Relaxed crystal structures

VNi9In2 (P4/mmm), relaxed in r2SCAN:
{"group": "P4/mmm", "cell": {"a": 3.647, "c": 10.886}, "sites": [["V", "1a", 0, 0, 0], ["Ni", "1c", 0.5, 0.5, 0], ["Ni", "2e", 0, 0.5, 0.5], ["Ni", "2g", 0, 0, 0.3335], ["Ni", "4i", 0, 0.5, 0.1502], ["In", "2h", 0.5, 0.5, 0.3246]]}
